Relaxed crystal structures

Li3GaAs2 (I-42d), relaxed in r2SCAN:
{"group": "I-42d", "cell": {"a": 6.034, "c": 11.773}, "sites": [["Ga", "4a", 0, 0, 0], ["Li", "4b", 0, 0, 0.5], ["Li", "8c", 0, 0, 0.255], ["As", "8d", 0.2307, 0.25, 0.125]]}

Li3GaAs2 (Pn-3m), relaxed in r2SCAN:
{"group": "Pn-3m", "origin": 1, "cell": {"a": 5.983}, "sites": [["Ga", "2a", 0, 0, 0], ["As", "4b", 0.25, 0.25, 0.25], ["Li", "6d", 0, 0.5, 0.5]]}

Li2CuGaAs2 (I-42d), relaxed in r2SCAN:
{"group": "I-42d", "cell": {"a": 5.862, "c": 11.626}, "sites": [["Ga", "4a", 0, 0, 0], ["Cu", "4b", 0, 0, 0.5], ["Li", "8c", 0, 0, 0.2546], ["As", "8d", 0.2489, 0.25, 0.125]]}

Li4Ga2GeAs2 (I-4m2), relaxed in r2SCAN:
{"group": "I-4m2", "cell": {"a": 4.197, "c": 18.123}, "sites": [["Li", "2a", 0, 0, 0], ["Li", "2b", 0, 0, 0.5], ["Li", "4e", 0, 0, 0.1608], ["Ga", "4e", 0, 0, 0.329], ["Ge", "2d", 0, 0.5, 0.75], ["As", "4f", 0, 0.5, 0.0872]]}

Li2MgCdAs2 (P-4m2), relaxed in r2SCAN:
{"group": "P-4m2", "cell": {"a": 4.401, "c": 6.208}, "sites": [["Cd", "1a", 0, 0, 0], ["Mg", "1c", 0.5, 0.5, 0.5], ["Li", "1b", 0.5, 0.5, 0], ["Li", "1d", 0, 0, 0.5], ["As", "2g", 0, 0.5, 0.2584]]}
